Relaxed structures from a DFT study of the reaction CCTBA → CO* + C11H10Co2O5* (dissociative adsorption) on bare α-Al2O3(0001)

They can include metastable forms and reference structures, such as a clean host or a free molecule. Learned potentials proposed many of the starting structures, and made any amorphous part.

A slab (Al56C12Co2H10O90), relaxed in r2SCAN+rVV10 with the first 35 atoms held:
170
Lattice="12.5758 0 0 -6.2879 10.891 0 0 0 27.5" pbc="T T F"
Al 0.001 0 6
Al 8.085 1.556 6
Al 3.594 3.112 6
Al -0.897 4.668 6
Al 7.187 6.224 6
Al 2.696 7.78 6
Al -1.796 9.335 6
O 11.002 0.59 6.137
O 1.299 1.069 6.137
O 3.871 1.453 6.137
O 6.511 2.146 6.137
O 9.383 2.625 6.137
O -0.621 3.009 6.137
O 2.019 3.702 6.137
O 4.892 4.181 6.137
O 7.464 4.565 6.137
O -2.472 5.258 6.137
O 0.401 5.737 6.137
O 2.972 6.121 6.137
O 5.612 6.814 6.137
O -4.091 7.293 6.137
O -1.519 7.677 6.137
O 1.121 8.369 6.137
O 3.994 8.848 6.137
O 6.565 9.233 6.137
O -3.37 9.925 6.137
O -0.498 10.404 6.137
O 2.074 10.789 6.137
Al 5.391 1.038 7.002
Al 0.899 2.594 7.002
Al 8.984 4.149 7.002
Al 4.492 5.705 7.002
Al 0.001 7.261 7.002
Al -4.491 8.817 7.002
Al 3.594 10.373 7.002
Al 2.694 0.52 7.282
Al 10.779 2.074 7.288
Al 6.291 3.629 7.287
Al 1.796 5.185 7.28
Al -2.695 6.741 7.282
Al 5.392 8.3 7.281
Al 0.9 9.855 7.284
O 4.278 0.064 8.284
O 6.792 0.561 8.292
O 9.591 0.931 8.291
O -0.214 1.62 8.276
O 2.305 2.115 8.279
O 5.104 2.492 8.29
O 7.874 3.164 8.302
O 10.378 3.665 8.285
O 0.612 4.049 8.277
O 3.382 4.731 8.276
O 5.893 5.228 8.276
O 8.697 5.599 8.274
O -1.11 6.289 8.275
O 1.405 6.786 8.277
O 4.204 7.154 8.272
O 6.967 7.837 8.277
O -3.089 8.341 8.278
O -0.29 8.717 8.283
O 2.475 9.405 8.28
O 4.995 9.9 8.283
O -4.778 10.267 8.273
Al 0.004 0.008 9.167
Al 8.088 1.545 9.203
Al 3.587 3.117 9.179
Al -0.901 4.668 9.168
Al 7.195 6.214 9.166
Al 2.7 7.788 9.153
Al -1.802 9.337 9.177
Al 5.393 1.044 9.574
Al 0.901 2.596 9.599
Al 8.988 4.134 9.611
Al 4.49 5.702 9.562
Al -0.001 7.26 9.574
Al -4.496 8.82 9.57
Al 3.597 10.378 9.614
O 3.805 8.735 10.442
O 8.384 0.116 10.518
O 11.166 0.5 10.489
O 1.108 0.965 10.457
O 3.89 1.657 10.491
O 6.683 2.02 10.51
O 9.215 2.486 10.529
O -0.619 3.228 10.453
O 2.207 3.593 10.456
O 4.71 4.107 10.492
O 7.466 4.769 10.457
O -2.289 5.148 10.456
O 0.215 5.652 10.476
O 2.989 6.316 10.481
O 5.767 6.694 10.483
O 8.289 7.207 10.459
O -1.507 7.886 10.477
O 1.289 8.258 10.462
O 6.572 9.443 10.463
O -3.206 9.81 10.476
O -0.683 10.328 10.495
Al 5.384 8.321 11.439
Al 2.666 0.528 11.477
Al 10.824 2.1 11.464
Al 6.314 3.626 11.484
Al 1.779 5.166 11.475
Al -2.7 6.732 11.455
Al 0.905 9.857 11.476
Al 12.555 0.025 11.746
Al -0.909 4.654 11.747
Al 7.188 6.224 11.739
Al 2.68 7.779 11.706
Al 8.132 1.53 11.824
Al 3.573 3.111 11.763
Al -1.807 9.334 11.762
Al 5.365 1.041 12.624
O -0.398 1.548 12.61
O 2.444 2.01 12.611
O 5.113 2.709 12.613
O 7.73 3.086 12.639
O -2.048 3.548 12.608
O 0.611 4.233 12.594
O 3.179 4.636 12.623
O 6.085 5.113 12.621
Al 4.497 5.69 12.597
O 8.707 5.819 12.558
O -1.308 6.177 12.623
O 1.575 6.676 12.61
O 4.206 7.369 12.597
O 6.77 7.751 12.608
O -2.925 8.223 12.614
O -0.278 8.916 12.616
O 2.293 9.298 12.58
O 5.157 9.79 12.578
O -4.792 10.479 12.619
O -2.222 10.856 12.617
O 6.952 0.446 12.654
Al -0.009 7.251 12.72
Al -4.501 8.818 12.708
O 9.563 1.041 12.928
Al 0.898 2.602 13
Al 8.986 4.203 12.97
Al 3.616 10.225 13.14
C 3.655 8.483 14.613
O 9.067 4.5 14.914
O 0.674 2.649 14.963
H 5.804 9.349 14.975
Co 9.164 1.063 15.09
C 7.602 1.989 15.086
H -5.793 10.793 15.094
C 1.874 10.546 15.235
O 3.431 7.592 15.27
O 6.58 2.402 15.372
C -0.359 2.624 15.512
C 9.693 3.718 15.529
O 1.136 9.73 15.548
C 6.348 9.98 15.677
H -5.41 9.388 16.098
C 10.68 0.579 16.34
Co 10.695 2.593 16.317
C 5.476 10.514 16.812
C 9.586 1.098 16.927
H 3.938 8.962 17.08
H 0.724 1.107 17.319
C 4.79 9.384 17.602
C 0.112 0.351 17.808
H 8.996 1 17.827
H 5.503 8.58 17.797
C -1.642 3.268 17.929
H -5.506 10.504 18.256
H -0.458 0.823 18.61
H 4.433 9.764 18.561
O -1.499 3.745 18.957

A slab (Al56C12Co2H10O90), relaxed in r2SCAN+rVV10 with the first 35 atoms held:
170
Lattice="12.5758 0 0 -6.2879 10.891 0 0 0 27.5" pbc="T T F"
Al 0.001 0 6
Al 8.085 1.556 6
Al 3.594 3.112 6
Al -0.897 4.668 6
Al 7.187 6.224 6
Al 2.696 7.78 6
Al -1.796 9.335 6
O 11.002 0.59 6.137
O 1.299 1.069 6.137
O 3.871 1.453 6.137
O 6.511 2.146 6.137
O 9.383 2.625 6.137
O -0.621 3.009 6.137
O 2.019 3.702 6.137
O 4.892 4.181 6.137
O 7.464 4.565 6.137
O -2.472 5.258 6.137
O 0.401 5.737 6.137
O 2.972 6.121 6.137
O 5.612 6.814 6.137
O -4.091 7.293 6.137
O -1.519 7.677 6.137
O 1.121 8.369 6.137
O 3.994 8.848 6.137
O 6.565 9.233 6.137
O -3.37 9.925 6.137
O -0.498 10.404 6.137
O 2.074 10.788 6.137
Al 5.39 1.038 7.002
Al 0.899 2.594 7.002
Al 8.984 4.149 7.002
Al 4.492 5.705 7.002
Al 0.001 7.261 7.002
Al -4.49 8.817 7.002
Al 3.594 10.373 7.002
Al 2.697 0.519 7.283
Al 10.783 2.08 7.284
Al 6.29 3.635 7.284
Al 1.795 5.186 7.285
Al -2.696 6.739 7.287
Al 5.393 8.292 7.285
Al 0.894 9.853 7.281
O 4.285 0.059 8.283
O 6.81 0.555 8.295
O 9.59 0.926 8.28
O -0.228 1.599 8.299
O 2.299 2.109 8.284
O 5.102 2.487 8.279
O 7.865 3.177 8.277
O 10.38 3.669 8.273
O 0.607 4.039 8.277
O 3.378 4.738 8.276
O 5.884 5.238 8.274
O 8.694 5.605 8.276
O -1.11 6.29 8.275
O 1.4 6.784 8.278
O 4.197 7.175 8.294
O 6.97 7.843 8.283
O -3.089 8.337 8.284
O -0.288 8.718 8.284
O 2.483 9.396 8.285
O 5 9.907 8.292
O -4.767 10.263 8.275
Al 8.094 1.585 9.178
Al 3.59 3.121 9.17
Al -0.906 4.667 9.171
Al 7.184 6.22 9.181
Al 2.673 7.77 9.193
Al -1.799 9.328 9.184
Al -6.247 10.871 9.185
Al 3.595 10.372 9.499
Al 5.393 1.032 9.566
Al 0.889 2.596 9.61
Al 8.984 4.16 9.62
Al 4.495 5.718 9.59
Al -0.01 7.255 9.59
Al -4.487 8.8 9.594
O 7.449 4.791 10.442
O 1.081 0.955 10.474
O 3.897 1.646 10.486
O 6.684 2.017 10.47
O 9.196 2.506 10.453
O -0.632 3.218 10.458
O 2.21 3.596 10.452
O 4.706 4.091 10.471
O -2.283 5.162 10.451
O 0.218 5.642 10.473
O 2.984 6.344 10.486
O 5.781 6.713 10.485
O 8.303 7.192 10.488
O -1.512 7.885 10.488
O 1.288 8.25 10.472
O 3.812 8.82 10.521
O 6.582 9.447 10.474
O -3.201 9.808 10.479
O -0.678 10.32 10.498
O 8.451 0.077 10.553
O 11.068 0.451 10.592
Al 2.677 0.513 11.473
Al 10.776 2.138 11.507
Al 6.3 3.656 11.459
Al 1.782 5.173 11.474
Al -2.706 6.705 11.497
Al 5.416 8.297 11.516
Al 0.889 9.837 11.512
Al 3.585 3.119 11.744
Al -0.91 4.663 11.747
Al 0.006 0.018 11.811
Al 8.078 1.606 11.771
Al 7.208 6.2 11.77
Al 2.684 7.774 11.795
Al -1.812 9.313 11.768
Al 3.602 10.393 12.129
O 7.706 3.149 12.538
O 6.954 0.467 12.603
Al 5.363 1.03 12.596
O -0.39 1.566 12.638
O 2.451 2.007 12.572
O 5.114 2.702 12.613
O -2.069 3.589 12.585
O 0.619 4.231 12.586
O 3.187 4.631 12.633
O 6.06 5.114 12.625
O 8.714 5.758 12.626
O -1.298 6.18 12.635
O 1.566 6.661 12.638
O 4.215 7.358 12.626
O 6.8 7.732 12.637
O -2.924 8.209 12.638
O -0.287 8.911 12.642
O 2.309 9.332 12.575
O 5.151 9.791 12.604
O -2.22 10.843 12.621
O 9.58 1.148 12.7
O -4.766 10.472 12.652
Al 4.488 5.704 12.77
Al -0.007 7.251 12.788
Al -4.491 8.809 12.801
Al 0.909 2.61 13.016
Al 8.972 4.137 13.16
H 6.832 2.39 14.548
Co 9.361 1.177 14.865
C 1.586 2.562 15.032
C 7.734 2.159 15.091
C 2.695 10.385 15.099
C -1.839 3.751 15.246
O -0.714 3.992 15.183
C 11.04 0.902 15.348
C 7.974 4.876 15.519
O 7.252 5.768 15.527
O 2.523 9.314 15.458
Co 9.075 3.525 15.735
O 12.093 0.756 15.778
O 2.16 2.539 15.994
C 8.173 1.756 16.279
H 5.773 0.571 16.564
H 0.703 10.19 16.717
C 6.548 0.158 17.212
C 9.537 3.785 17.414
C 7.591 1.236 17.567
H 6.132 2.854 17.592
H 2.877 10.697 17.998
H -0.215 10.7 18.132
C 6.837 2.374 18.274
C 8.663 0.646 18.481
O 9.913 4.045 18.464
H 9.416 1.39 18.742
H 7.508 3.135 18.668
H 6.272 1.959 19.111
H 8.21 0.284 19.406
